Relaxed crystal structures

Nd2CuO4 (I4/mmm), relaxed in r2SCAN+rVV10:
{"group": "I4/mmm", "cell": {"a": 3.936, "c": 12.22}, "sites": [["Nd", "4e", 0, 0, 0.3513], ["Cu", "2a", 0, 0, 0], ["O", "4c", 0, 0.5, 0], ["O", "4d", 0, 0.5, 0.25]]}

KCu2O4 (C2/m), relaxed in r2SCAN+rVV10:
{"group": "C2/m", "cell": {"a": 6.322, "b": 5.332, "c": 6.076, "beta": 94.64}, "sites": [["K", "2c", 0, 0, 0.5], ["Cu", "4i", 0.2539, 0, 0.0018], ["O", "8j", 0.2198, 0.2507, 0.1929]]}

Rb2Cu3O4 (R-3m), relaxed in r2SCAN+rVV10:
{"group": "R-3m", "cell": {"a": 5.151, "c": 19.058}, "sites": [["Rb", "6c", 0, 0, 0.1188], ["Cu", "9e", 0.5, 0, 0], ["O", "6c", 0, 0, 0.2666], ["O", "6c", 0, 0, 0.3988]]}
